Relaxed structures from a DFT study of an adlayer of atomic P on Mo/Si-terminated tetragonal MoSi2(110)

They can include metastable forms and reference structures, such as a clean host or a free molecule. Learned potentials proposed many of the starting structures, and made any amorphous part.

A slab (Mo28P10Si56), relaxed in rev-vdW-DF2 with the first 42 atoms held:
94
Lattice="12.0174 0 0 -6.0044 10.4182 0 0 0 22.5" pbc="T T F"
Si 10.746 0.245 6
Mo 8.155 0.744 6
Si 5.564 1.243 6
Si 3.021 1.733 6
Mo 0.43 2.232 6
Si 9.857 2.732 6
Si 7.314 3.222 6
Mo 4.723 3.721 6
Si 2.132 4.22 6
Si -0.411 4.71 6
Mo -3.002 5.209 6
Si 6.424 5.708 6
Si 3.881 6.198 6
Mo 1.29 6.697 6
Si -1.301 7.197 6
Si -3.844 7.686 6
Mo 5.583 8.186 6
Si 2.992 8.685 6
Si 0.449 9.175 6
Mo -2.142 9.674 6
Si -4.733 10.173 6
Mo 0 0 8.274
Si 9.426 0.499 8.274
Si 6.884 0.989 8.274
Mo 4.293 1.488 8.274
Si 1.702 1.988 8.274
Si -0.841 2.477 8.274
Mo 8.585 2.977 8.274
Si 5.994 3.476 8.274
Si 3.451 3.966 8.274
Mo 0.86 4.465 8.274
Si -1.731 4.964 8.274
Si 7.744 5.454 8.274
Mo 5.153 5.953 8.274
Si 2.562 6.452 8.274
Si 0.019 6.942 8.274
Mo -2.572 7.441 8.274
Si 6.854 7.941 8.274
Si 4.312 8.431 8.274
Mo 1.721 8.93 8.274
Si -0.871 9.429 8.274
Si -3.413 9.919 8.274
Si 10.745 0.242 10.533
Mo 8.152 0.714 10.545
Si 5.568 1.238 10.544
Si 3.024 1.73 10.54
Mo 0.427 2.24 10.527
Si 9.852 2.732 10.547
Mo 4.724 3.725 10.529
Si 2.133 4.221 10.549
Si -0.413 4.709 10.546
Mo -2.999 5.217 10.529
Si 6.435 5.714 10.537
Si 3.893 6.203 10.517
Mo 1.3 6.715 10.519
Si -1.322 7.207 10.537
Mo 5.583 8.191 10.541
Si 3.008 8.687 10.539
Mo -2.147 9.675 10.546
Si 7.316 3.218 10.55
Si -3.853 7.697 10.571
Si 0.45 9.169 10.606
Si -4.723 10.177 10.558
Mo -0.01 0.02 12.711
Mo 4.309 1.507 12.709
Mo 8.588 2.976 12.696
Mo 0.855 4.477 12.713
Mo 5.147 5.951 12.711
Si 2.634 6.425 12.716
Si -0.05 6.891 12.711
Si 9.489 0.532 12.797
Si 6.82 1.036 12.837
Si 1.771 1.996 12.791
Si -0.91 2.484 12.825
Si 6.064 3.458 12.832
Si 3.38 3.979 12.842
Si -1.677 4.9 12.821
Si 7.68 5.436 12.809
Mo -2.567 7.402 12.754
Si 6.894 7.923 12.928
Si 4.292 8.446 12.886
Mo 1.676 8.891 12.853
Si -0.868 9.46 12.877
Si -3.493 9.923 12.912
P 8.177 0.714 14.609
P 0.473 2.336 14.586
P 4.736 3.761 14.607
P 9.001 5.14 14.599
P 1.33 6.685 14.634
P 3.589 0.22 14.803
P 5.799 9.238 14.849
P 5.372 7.112 14.863
P -1.779 8.455 14.916
P 0.5 8.686 15.162

A slab (Mo28P14Si56), relaxed in rev-vdW-DF2 with the first 42 atoms held:
98
Lattice="12.0174 0 0 -6.0044 10.4182 0 0 0 22.5" pbc="T T F"
Si 10.746 0.245 6
Mo 8.155 0.744 6
Si 5.564 1.243 6
Si 3.021 1.733 6
Mo 0.43 2.232 6
Si 9.857 2.732 6
Si 7.314 3.222 6
Mo 4.723 3.721 6
Si 2.132 4.22 6
Si -0.411 4.71 6
Mo -3.002 5.209 6
Si 6.424 5.708 6
Si 3.881 6.198 6
Mo 1.29 6.697 6
Si -1.301 7.197 6
Si -3.844 7.686 6
Mo 5.583 8.186 6
Si 2.992 8.685 6
Si 0.449 9.175 6
Mo -2.142 9.674 6
Si -4.733 10.173 6
Mo 0 0 8.274
Si 9.426 0.499 8.274
Si 6.884 0.989 8.274
Mo 4.293 1.488 8.274
Si 1.702 1.988 8.274
Si -0.841 2.477 8.274
Mo 8.585 2.977 8.274
Si 5.994 3.476 8.274
Si 3.451 3.966 8.274
Mo 0.86 4.465 8.274
Si -1.731 4.964 8.274
Si 7.744 5.454 8.274
Mo 5.153 5.953 8.274
Si 2.562 6.452 8.274
Si 0.019 6.942 8.274
Mo -2.572 7.441 8.274
Si 6.854 7.941 8.274
Si 4.312 8.431 8.274
Mo 1.721 8.93 8.274
Si -0.871 9.429 8.274
Si -3.413 9.919 8.274
Si 10.751 0.241 10.522
Mo 8.162 0.756 10.54
Si 5.562 1.22 10.544
Si 3.032 1.718 10.521
Mo 0.435 2.268 10.521
Si 9.845 2.749 10.52
Si 7.32 3.23 10.521
Mo 4.718 3.69 10.527
Si 2.122 4.239 10.537
Mo -2.992 5.211 10.541
Si 6.421 5.719 10.523
Mo 5.573 8.194 10.545
Si -0.408 4.725 10.581
Si 3.875 6.199 10.566
Mo 1.294 6.678 10.562
Si -1.315 7.199 10.557
Si -3.847 7.687 10.562
Si 3 8.68 10.566
Si 0.461 9.16 10.55
Mo -2.156 9.672 10.556
Si -4.736 10.179 10.554
Mo 0.005 0.079 12.708
Si 1.767 1.977 12.693
Si -0.925 2.461 12.691
Si 6.081 3.434 12.744
Si 3.416 3.988 12.733
Mo 5.191 5.884 12.688
Mo 1.683 8.942 12.741
Si 9.497 0.447 12.769
Si 6.842 1.006 12.813
Mo 4.306 1.526 12.814
Mo 8.563 2.936 12.789
Si 7.714 5.441 12.767
Si 0.01 6.958 12.811
Mo -2.596 7.443 12.82
Si 6.822 7.971 12.833
Si -0.849 9.457 12.782
Mo 0.863 4.395 12.874
Si -1.687 5.032 12.892
Si -3.524 9.838 12.901
Si 2.699 6.558 12.96
Si 4.252 8.443 12.971
P 4.746 3.652 14.531
P 8.232 0.732 14.586
P 0.432 2.296 14.555
P 2.799 0.713 14.762
P -2.038 3.74 14.756
P 2.333 5.305 14.832
P 5.47 9.101 14.812
P 5.979 6.885 14.87
P 0.749 8.008 14.926
P -1.463 8.562 14.949
P 8.245 6.409 14.952
P 4.905 0.415 15.099
P 7.892 4.1 15.06
P 0.264 5.791 15.089

A slab (Mo28P14Si56), relaxed in rev-vdW-DF2 with the first 42 atoms held:
98
Lattice="12.0174 0 0 -6.0044 10.4182 0 0 0 22.5" pbc="T T F"
Si 10.746 0.245 6
Mo 8.155 0.744 6
Si 5.564 1.243 6
Si 3.021 1.733 6
Mo 0.43 2.232 6
Si 9.857 2.732 6
Si 7.314 3.222 6
Mo 4.723 3.721 6
Si 2.132 4.22 6
Si -0.411 4.71 6
Mo -3.002 5.209 6
Si 6.424 5.708 6
Si 3.881 6.198 6
Mo 1.29 6.697 6
Si -1.301 7.197 6
Si -3.844 7.686 6
Mo 5.583 8.186 6
Si 2.992 8.685 6
Si 0.449 9.175 6
Mo -2.142 9.674 6
Si -4.733 10.173 6
Mo 0 0 8.274
Si 9.426 0.499 8.274
Si 6.884 0.989 8.274
Mo 4.293 1.488 8.274
Si 1.702 1.988 8.274
Si -0.841 2.477 8.274
Mo 8.585 2.977 8.274
Si 5.994 3.476 8.274
Si 3.451 3.966 8.274
Mo 0.86 4.465 8.274
Si -1.731 4.964 8.274
Si 7.744 5.454 8.274
Mo 5.153 5.953 8.274
Si 2.562 6.452 8.274
Si 0.019 6.942 8.274
Mo -2.572 7.441 8.274
Si 6.854 7.941 8.274
Si 4.312 8.431 8.274
Mo 1.721 8.93 8.274
Si -0.871 9.429 8.274
Si -3.413 9.919 8.274
Si 10.748 0.245 10.518
Mo 8.16 0.772 10.54
Si 5.569 1.228 10.538
Si 3.03 1.712 10.513
Mo 0.427 2.235 10.494
Si 9.841 2.751 10.523
Si 2.131 4.223 10.531
Si 6.42 5.718 10.528
Mo 1.296 6.685 10.546
Si -3.829 7.683 10.546
Mo 5.576 8.178 10.541
Si 0.463 9.164 10.537
Mo -2.15 9.666 10.549
Si -4.728 10.18 10.542
Si 7.313 3.241 10.569
Mo 4.724 3.722 10.565
Si -0.415 4.707 10.558
Mo -2.995 5.216 10.558
Si 3.881 6.203 10.583
Si -1.301 7.195 10.562
Si 3 8.68 10.554
Mo 0.007 0.071 12.702
Si 1.775 1.974 12.675
Si -0.92 2.481 12.689
Mo 0.853 4.39 12.717
Si 6.866 8.032 12.72
Mo 1.712 8.961 12.701
Si 9.5 0.464 12.765
Si 6.826 1.005 12.826
Mo 4.292 1.439 12.766
Mo 8.555 2.962 12.837
Si 3.382 3.94 12.816
Si 7.706 5.423 12.788
Mo 5.126 5.93 12.834
Si 0.022 6.906 12.831
Mo -2.586 7.43 12.838
Si -0.831 9.422 12.777
Si 5.988 3.414 12.866
Si -1.644 5.028 12.936
Si 2.594 6.444 12.91
Si -3.498 9.845 12.924
Si 4.226 8.456 12.955
P 0.445 2.221 14.51
P 8.238 0.768 14.582
P 2.885 0.703 14.79
P -1.982 3.772 14.82
P 4.633 3.988 14.757
P 1.37 5.697 14.832
P 6.224 7.097 14.822
P 5.381 9.23 14.802
P 0.911 7.926 14.863
P -3.614 6.378 14.992
P -1.341 8.441 14.952
P 4.973 0.348 15.086
P 7.93 4.103 15.103
P 4.258 6.138 15.231

A slab (Mo28P14Si56), relaxed in rev-vdW-DF2 with the first 42 atoms held:
98
Lattice="12.0174 0 0 -6.0044 10.4182 0 0 0 22.5" pbc="T T F"
Si 10.746 0.245 6
Mo 8.155 0.744 6
Si 5.564 1.243 6
Si 3.021 1.733 6
Mo 0.43 2.232 6
Si 9.857 2.732 6
Si 7.314 3.222 6
Mo 4.723 3.721 6
Si 2.132 4.22 6
Si -0.411 4.71 6
Mo -3.002 5.209 6
Si 6.424 5.708 6
Si 3.881 6.198 6
Mo 1.29 6.697 6
Si -1.301 7.197 6
Si -3.844 7.686 6
Mo 5.583 8.186 6
Si 2.992 8.685 6
Si 0.449 9.175 6
Mo -2.142 9.674 6
Si -4.733 10.173 6
Mo 0 0 8.274
Si 9.426 0.499 8.274
Si 6.884 0.989 8.274
Mo 4.293 1.488 8.274
Si 1.702 1.988 8.274
Si -0.841 2.477 8.274
Mo 8.585 2.977 8.274
Si 5.994 3.476 8.274
Si 3.451 3.966 8.274
Mo 0.86 4.465 8.274
Si -1.731 4.964 8.274
Si 7.744 5.454 8.274
Mo 5.153 5.953 8.274
Si 2.562 6.452 8.274
Si 0.019 6.942 8.274
Mo -2.572 7.441 8.274
Si 6.854 7.941 8.274
Si 4.312 8.431 8.274
Mo 1.721 8.93 8.274
Si -0.871 9.429 8.274
Si -3.413 9.919 8.274
Si 10.75 0.241 10.534
Mo 8.164 0.752 10.532
Si 5.559 1.228 10.548
Mo 0.438 2.27 10.52
Si 9.856 2.744 10.487
Si 7.323 3.227 10.517
Mo 4.723 3.696 10.534
Si 2.124 4.237 10.539
Mo -2.997 5.212 10.534
Si -1.314 7.205 10.543
Si 0.453 9.163 10.535
Mo -2.158 9.685 10.549
Si 3.024 1.724 10.551
Si -0.406 4.726 10.568
Si 6.431 5.721 10.552
Si 3.884 6.194 10.573
Mo 1.298 6.678 10.555
Si -3.848 7.692 10.563
Mo 5.576 8.192 10.555
Si 3.004 8.676 10.553
Si -4.734 10.186 10.565
Mo -0.006 0.075 12.716
Si -0.939 2.442 12.666
Si 6.1 3.43 12.742
Si 3.407 3.978 12.745
Mo 5.186 5.876 12.718
Mo 1.675 8.903 12.706
Si 9.472 0.425 12.799
Si 6.841 0.966 12.81
Mo 4.316 1.551 12.83
Si 1.741 1.985 12.755
Mo 8.57 2.917 12.753
Si -1.72 5.041 12.816
Si 7.723 5.395 12.845
Si -0.016 6.953 12.789
Mo -2.559 7.491 12.79
Si -0.85 9.458 12.768
Mo 0.838 4.4 12.887
Si 2.687 6.542 12.943
Si 6.838 7.961 12.851
Si -3.536 9.845 12.941
Si 4.231 8.423 12.968
P 4.773 3.68 14.55
P 0.2 2.53 14.64
P 8.214 0.959 14.67
P -2.043 3.734 14.733
P 2.766 0.737 14.778
P 2.329 5.307 14.833
P 5.428 9.1 14.789
P 8.288 6.343 14.854
P 6.05 6.904 14.884
P 0.725 8.02 14.884
P -1.474 8.557 14.935
P 4.877 0.423 15.099
P 0.259 5.799 15.096
P 7.905 3.21 15.153

A slab (Mo28P14Si56), relaxed in rev-vdW-DF2 with the first 42 atoms held:
98
Lattice="12.0174 0 0 -6.0044 10.4182 0 0 0 22.5" pbc="T T F"
Si 10.746 0.245 6
Mo 8.155 0.744 6
Si 5.564 1.243 6
Si 3.021 1.733 6
Mo 0.43 2.232 6
Si 9.857 2.732 6
Si 7.314 3.222 6
Mo 4.723 3.721 6
Si 2.132 4.22 6
Si -0.411 4.71 6
Mo -3.002 5.209 6
Si 6.424 5.708 6
Si 3.881 6.198 6
Mo 1.29 6.697 6
Si -1.301 7.197 6
Si -3.844 7.686 6
Mo 5.583 8.186 6
Si 2.992 8.685 6
Si 0.449 9.175 6
Mo -2.142 9.674 6
Si -4.733 10.173 6
Mo 0 0 8.274
Si 9.426 0.499 8.274
Si 6.884 0.989 8.274
Mo 4.293 1.488 8.274
Si 1.702 1.988 8.274
Si -0.841 2.477 8.274
Mo 8.585 2.977 8.274
Si 5.994 3.476 8.274
Si 3.451 3.966 8.274
Mo 0.86 4.465 8.274
Si -1.731 4.964 8.274
Si 7.744 5.454 8.274
Mo 5.153 5.953 8.274
Si 2.562 6.452 8.274
Si 0.019 6.942 8.274
Mo -2.572 7.441 8.274
Si 6.854 7.941 8.274
Si 4.312 8.431 8.274
Mo 1.721 8.93 8.274
Si -0.871 9.429 8.274
Si -3.413 9.919 8.274
Si 10.756 0.242 10.532
Mo 8.148 0.725 10.545
Si 5.563 1.233 10.533
Si 3.027 1.722 10.487
Mo 0.426 2.232 10.515
Si 9.851 2.743 10.52
Si 6.426 5.703 10.542
Si -1.289 7.207 10.521
Si -3.845 7.682 10.542
Mo 5.589 8.186 10.522
Mo -2.147 9.672 10.521
Si 7.313 3.222 10.557
Mo 4.722 3.717 10.562
Si 2.133 4.222 10.565
Si -0.404 4.709 10.562
Mo -2.991 5.23 10.562
Si 3.887 6.212 10.563
Mo 1.279 6.707 10.556
Si 2.987 8.683 10.585
Si 0.449 9.17 10.562
Si -4.736 10.172 10.558
Si 1.786 1.99 12.67
Si -0.919 2.504 12.739
Mo 8.589 2.96 12.713
Mo 0.004 0.051 12.758
Si 9.509 0.532 12.773
Si 6.824 1.028 12.784
Mo 4.297 1.442 12.795
Mo 0.895 4.397 12.783
Si 7.656 5.454 12.843
Mo 5.111 6.015 12.785
Si 2.593 6.449 12.828
Si -0.057 6.895 12.806
Mo -2.584 7.471 12.754
Si 6.891 7.96 12.807
Si 4.303 8.489 12.85
Si -0.868 9.4 12.777
Si -3.432 9.85 12.833
Si 6.041 3.51 12.889
Si 3.462 3.959 12.878
Si -1.714 4.911 12.883
Mo 1.811 8.963 12.875
P 0.543 2.181 14.547
P 8.181 0.77 14.588
P 2.824 0.764 14.779
P 4.751 3.22 14.788
P 8.248 4.41 14.784
P 0.525 7.727 14.805
P 1.547 5.679 14.883
P -2.17 5.994 15.044
P 3.791 6.262 15.04
P 6.319 7.15 14.998
P 5.464 9.29 14.958
P -3.422 7.801 15.102
P 3.229 8.488 15.087
P 4.95 1.012 15.221

A slab (Mo28P17Si56), relaxed in rev-vdW-DF2 with the first 42 atoms held:
101
Lattice="12.0174 0 0 -6.0044 10.4182 0 0 0 22.5" pbc="T T F"
Si 10.746 0.245 6
Mo 8.155 0.744 6
Si 5.564 1.243 6
Si 3.021 1.733 6
Mo 0.43 2.232 6
Si 9.857 2.732 6
Si 7.314 3.222 6
Mo 4.723 3.721 6
Si 2.132 4.22 6
Si -0.411 4.71 6
Mo -3.002 5.209 6
Si 6.424 5.708 6
Si 3.881 6.198 6
Mo 1.29 6.697 6
Si -1.301 7.197 6
Si -3.844 7.686 6
Mo 5.583 8.186 6
Si 2.992 8.685 6
Si 0.449 9.175 6
Mo -2.142 9.674 6
Si -4.733 10.173 6
Mo 0 0 8.274
Si 9.426 0.499 8.274
Si 6.884 0.989 8.274
Mo 4.293 1.488 8.274
Si 1.702 1.988 8.274
Si -0.841 2.477 8.274
Mo 8.585 2.977 8.274
Si 5.994 3.476 8.274
Si 3.451 3.966 8.274
Mo 0.86 4.465 8.274
Si -1.731 4.964 8.274
Si 7.744 5.454 8.274
Mo 5.153 5.953 8.274
Si 2.562 6.452 8.274
Si 0.019 6.942 8.274
Mo -2.572 7.441 8.274
Si 6.854 7.941 8.274
Si 4.312 8.431 8.274
Mo 1.721 8.93 8.274
Si -0.871 9.429 8.274
Si -3.413 9.919 8.274
Si 10.748 0.258 10.543
Si 3.024 1.726 10.49
Mo 0.432 2.229 10.545
Si 7.313 3.22 10.533
Si 2.135 4.217 10.541
Si -0.403 4.698 10.528
Si 6.413 5.712 10.523
Si 3.877 6.203 10.539
Mo 1.274 6.719 10.542
Si -1.313 7.201 10.495
Mo 5.591 8.179 10.52
Si 2.977 8.677 10.533
Si 0.466 9.17 10.53
Si -4.751 10.167 10.542
Mo 8.149 0.747 10.611
Si 5.562 1.237 10.578
Si 9.848 2.747 10.553
Mo 4.728 3.7 10.569
Mo -2.999 5.218 10.563
Si -3.848 7.675 10.556
Mo -2.148 9.661 10.582
Si 1.803 1.979 12.74
Mo 0.897 4.42 12.739
Si 7.654 5.484 12.736
Si -0.061 6.864 12.687
Si 4.298 8.462 12.683
Mo 11.978 0.019 12.758
Si 9.478 0.494 12.85
Si -0.885 2.489 12.806
Si 3.443 3.936 12.801
Si -1.658 4.941 12.798
Mo 5.069 6.005 12.758
Si 2.577 6.358 12.845
Mo -2.621 7.421 12.845
Si -0.8 9.43 12.753
Si -3.49 9.92 12.782
Si 6.872 0.996 12.915
Mo 4.334 1.448 12.852
Mo 8.625 3.031 12.859
Si 6.042 3.515 12.875
Si 6.895 7.991 12.86
Mo 1.73 8.819 12.928
P 0.53 2.178 14.558
P 8.394 1.138 14.771
P 4.75 3.353 14.772
P 6.126 7.21 14.85
P 0.571 7.305 14.85
P 3.326 8.373 14.925
P -1.611 8.862 14.863
P 3.182 0.399 14.982
P 7.975 4.403 15.016
P 1.624 5.343 14.982
P -2.245 5.797 14.98
P 5.389 9.368 15.012
P 3.877 6.124 15.073
P 5.185 1.239 15.232
P 9.548 2.908 15.255
P -3.344 7.629 15.294
P 1.407 9.25 15.482

A slab (Mo28P17Si56), relaxed in rev-vdW-DF2 with the first 42 atoms held:
101
Lattice="12.0174 0 0 -6.0044 10.4182 0 0 0 22.5" pbc="T T F"
Si 10.746 0.245 6
Mo 8.155 0.744 6
Si 5.564 1.243 6
Si 3.021 1.733 6
Mo 0.43 2.232 6
Si 9.857 2.732 6
Si 7.314 3.222 6
Mo 4.723 3.721 6
Si 2.132 4.22 6
Si -0.411 4.71 6
Mo -3.002 5.209 6
Si 6.424 5.708 6
Si 3.881 6.198 6
Mo 1.29 6.697 6
Si -1.301 7.197 6
Si -3.844 7.686 6
Mo 5.583 8.186 6
Si 2.992 8.685 6
Si 0.449 9.175 6
Mo -2.142 9.674 6
Si -4.733 10.173 6
Mo 0 0 8.274
Si 9.426 0.499 8.274
Si 6.884 0.989 8.274
Mo 4.293 1.488 8.274
Si 1.702 1.988 8.274
Si -0.841 2.477 8.274
Mo 8.585 2.977 8.274
Si 5.994 3.476 8.274
Si 3.451 3.966 8.274
Mo 0.86 4.465 8.274
Si -1.731 4.964 8.274
Si 7.744 5.454 8.274
Mo 5.153 5.953 8.274
Si 2.562 6.452 8.274
Si 0.019 6.942 8.274
Mo -2.572 7.441 8.274
Si 6.854 7.941 8.274
Si 4.312 8.431 8.274
Mo 1.721 8.93 8.274
Si -0.871 9.429 8.274
Si -3.413 9.919 8.274
Mo 8.168 0.741 10.522
Si 9.847 2.747 10.514
Si 7.306 3.194 10.527
Si 2.127 4.212 10.549
Si -0.4 4.741 10.535
Mo 9.007 5.199 10.542
Si 6.409 5.71 10.52
Mo 1.301 6.699 10.499
Si -3.848 7.686 10.523
Mo 5.6 8.188 10.531
Si 2.988 8.683 10.513
Si 0.463 9.165 10.524
Mo -2.141 9.681 10.548
Si -4.74 10.171 10.504
Si 10.747 0.234 10.564
Si 5.588 1.228 10.605
Si 3.036 1.726 10.563
Mo 0.446 2.204 10.588
Mo 4.729 3.732 10.595
Si 3.864 6.206 10.551
Si -1.279 7.196 10.585
Si -0.921 2.439 12.692
Si -1.648 4.992 12.746
Si 7.673 5.486 12.725
Mo -2.615 7.463 12.709
Si 4.277 8.453 12.694
Si -0.756 9.382 12.729
Si -3.478 9.923 12.715
Si 9.359 0.531 12.786
Mo 4.314 1.425 12.799
Mo 8.628 3.015 12.79
Si 6.07 3.421 12.812
Si 3.377 3.95 12.832
Mo 0.846 4.451 12.772
Mo 5.087 6.023 12.832
Si 2.488 6.422 12.789
Mo 1.742 8.91 12.8
Si 1.822 1.995 12.923
Si 6.873 7.906 12.85
Mo 5.965 10.379 12.94
Si 6.917 1.023 13.225
Si 0.011 6.931 13.241
P -2.151 9.655 14.558
P 4.722 3.478 14.653
P -2.305 6.002 14.707
P -0.197 3.225 14.851
P 3.12 8.651 14.884
P 0.971 1.323 14.958
P 9.548 2.576 15.113
P 8.245 4.305 15.091
P 3.79 6.449 15.082
P 6.687 8.873 15.088
P 5.962 6.687 15.163
P 4.917 10.197 15.227
P 1.139 4.866 15.319
P 0.989 9.151 15.276
P 4.648 1.252 15.461
P 6.877 0.982 15.562
P -0.354 6.56 15.62

A slab (Mo28P17Si56), relaxed in rev-vdW-DF2 with the first 42 atoms held:
101
Lattice="12.0174 0 0 -6.0044 10.4182 0 0 0 22.5" pbc="T T F"
Si 10.746 0.245 6
Mo 8.155 0.744 6
Si 5.564 1.243 6
Si 3.021 1.733 6
Mo 0.43 2.232 6
Si 9.857 2.732 6
Si 7.314 3.222 6
Mo 4.723 3.721 6
Si 2.132 4.22 6
Si -0.411 4.71 6
Mo -3.002 5.209 6
Si 6.424 5.708 6
Si 3.881 6.198 6
Mo 1.29 6.697 6
Si -1.301 7.197 6
Si -3.844 7.686 6
Mo 5.583 8.186 6
Si 2.992 8.685 6
Si 0.449 9.175 6
Mo -2.142 9.674 6
Si -4.733 10.173 6
Mo 0 0 8.274
Si 9.426 0.499 8.274
Si 6.884 0.989 8.274
Mo 4.293 1.488 8.274
Si 1.702 1.988 8.274
Si -0.841 2.477 8.274
Mo 8.585 2.977 8.274
Si 5.994 3.476 8.274
Si 3.451 3.966 8.274
Mo 0.86 4.465 8.274
Si -1.731 4.964 8.274
Si 7.744 5.454 8.274
Mo 5.153 5.953 8.274
Si 2.562 6.452 8.274
Si 0.019 6.942 8.274
Mo -2.572 7.441 8.274
Si 6.854 7.941 8.274
Si 4.312 8.431 8.274
Mo 1.721 8.93 8.274
Si -0.871 9.429 8.274
Si -3.413 9.919 8.274
Si 10.745 0.244 10.548
Si 3.031 1.725 10.51
Si 9.854 2.746 10.539
Si 7.308 3.227 10.534
Si 2.138 4.212 10.532
Si -0.389 4.694 10.522
Si 6.418 5.717 10.52
Si 3.879 6.207 10.509
Mo 1.283 6.729 10.537
Si -1.312 7.189 10.488
Mo 5.595 8.2 10.521
Si 2.978 8.689 10.532
Si 0.464 9.174 10.539
Si -4.737 10.167 10.526
Mo 8.141 0.745 10.602
Si 5.551 1.241 10.567
Mo 0.427 2.183 10.57
Mo 4.719 3.717 10.588
Mo -2.991 5.229 10.562
Si -3.841 7.678 10.562
Mo -2.139 9.651 10.6
Mo 0.894 4.46 12.673
Si -0.082 6.917 12.695
Si 4.278 8.454 12.675
Si 1.814 2.059 12.758
Si -0.887 2.521 12.833
Mo 8.617 3.061 12.769
Si -1.635 4.912 12.755
Si 7.68 5.484 12.752
Mo 5.12 6.062 12.771
Si 2.586 6.368 12.76
Si 6.823 7.966 12.828
Si -0.766 9.421 12.799
Si -3.457 9.927 12.763
Mo 11.96 0.004 12.917
Si 9.433 0.534 12.85
Si 6.845 1.091 12.857
Mo 4.32 1.44 12.874
Si 6.043 3.544 12.877
Si 3.43 3.979 12.862
Mo -2.635 7.429 12.9
Mo 1.74 8.777 12.909
P 0.543 2.212 14.581
P 1.052 6.472 14.56
P 8.079 0.799 14.734
P 4.739 3.424 14.768
P 3.359 8.528 14.926
P -1.633 8.906 14.923
P 3.163 0.417 15.033
P 8.113 4.341 15.023
P -2.007 5.628 14.959
P 6.138 6.779 15.035
P 6.67 9.058 15.069
P 9.344 2.593 15.218
P 4.017 6.377 15.174
P 4.869 10.226 15.239
P 5.122 1.322 15.284
P -3.123 7.433 15.421
P 1.372 9.134 15.489

A slab (Mo28P18Si56), relaxed in rev-vdW-DF2 with the first 42 atoms held:
102
Lattice="12.0174 0 0 -6.0044 10.4182 0 0 0 22.5" pbc="T T F"
Si 10.746 0.245 6
Mo 8.155 0.744 6
Si 5.564 1.243 6
Si 3.021 1.733 6
Mo 0.43 2.232 6
Si 9.857 2.732 6
Si 7.314 3.222 6
Mo 4.723 3.721 6
Si 2.132 4.22 6
Si -0.411 4.71 6
Mo -3.002 5.209 6
Si 6.424 5.708 6
Si 3.881 6.198 6
Mo 1.29 6.697 6
Si -1.301 7.197 6
Si -3.844 7.686 6
Mo 5.583 8.186 6
Si 2.992 8.685 6
Si 0.449 9.175 6
Mo -2.142 9.674 6
Si -4.733 10.173 6
Mo 0 0 8.274
Si 9.426 0.499 8.274
Si 6.884 0.989 8.274
Mo 4.293 1.488 8.274
Si 1.702 1.988 8.274
Si -0.841 2.477 8.274
Mo 8.585 2.977 8.274
Si 5.994 3.476 8.274
Si 3.451 3.966 8.274
Mo 0.86 4.465 8.274
Si -1.731 4.964 8.274
Si 7.744 5.454 8.274
Mo 5.153 5.953 8.274
Si 2.562 6.452 8.274
Si 0.019 6.942 8.274
Mo -2.572 7.441 8.274
Si 6.854 7.941 8.274
Si 4.312 8.431 8.274
Mo 1.721 8.93 8.274
Si -0.871 9.429 8.274
Si -3.413 9.919 8.274
Si 3.026 1.727 10.541
Si 9.861 2.743 10.543
Si 7.308 3.218 10.538
Si 2.141 4.199 10.528
Si -0.396 4.693 10.501
Mo -3.003 5.233 10.542
Si 6.417 5.712 10.521
Si 3.877 6.204 10.507
Mo 1.284 6.724 10.542
Si -1.314 7.192 10.478
Mo 5.591 8.196 10.528
Si 2.989 8.688 10.53
Si 0.462 9.18 10.525
Si -4.744 10.173 10.526
Si 10.754 0.245 10.559
Mo 8.148 0.73 10.614
Si 5.557 1.248 10.571
Mo 0.438 2.187 10.573
Mo 4.721 3.721 10.593
Si -3.847 7.684 10.55
Mo -2.142 9.652 10.589
Mo 0.838 4.489 12.676
Si -1.665 4.957 12.687
Si -0.078 6.972 12.682
Si 4.278 8.443 12.714
Si -3.464 9.911 12.74
Mo 4.338 1.457 12.844
Mo 8.645 3.06 12.761
Si 7.696 5.475 12.754
Mo 5.113 6.038 12.762
Si 2.584 6.385 12.759
Si 6.824 7.929 12.819
Si -0.767 9.465 12.762
Si 9.447 0.531 12.863
Si 6.855 1.127 12.885
Si 1.793 2.089 12.862
Si -0.861 2.521 12.859
Si 6.048 3.546 12.906
Si 3.408 3.977 12.866
Mo -2.62 7.44 12.887
Mo 1.737 8.836 12.924
Mo 5.961 10.385 12.957
P 1.011 6.379 14.534
P 8.013 0.525 14.753
P 4.701 3.406 14.78
P 3.238 0.264 14.908
P 0.892 1.443 14.894
P 0.012 3.522 14.931
P -1.955 5.735 14.906
P 3.395 8.434 14.943
P -1.522 8.785 14.906
P 9.799 2.632 15.074
P 8.366 4.245 15.1
P 6.123 6.678 15.054
P 6.637 8.957 15.084
P 3.987 6.282 15.16
P 5.074 1.321 15.31
P 4.875 10.205 15.279
P -3.151 7.463 15.401
P 1.355 8.905 15.488
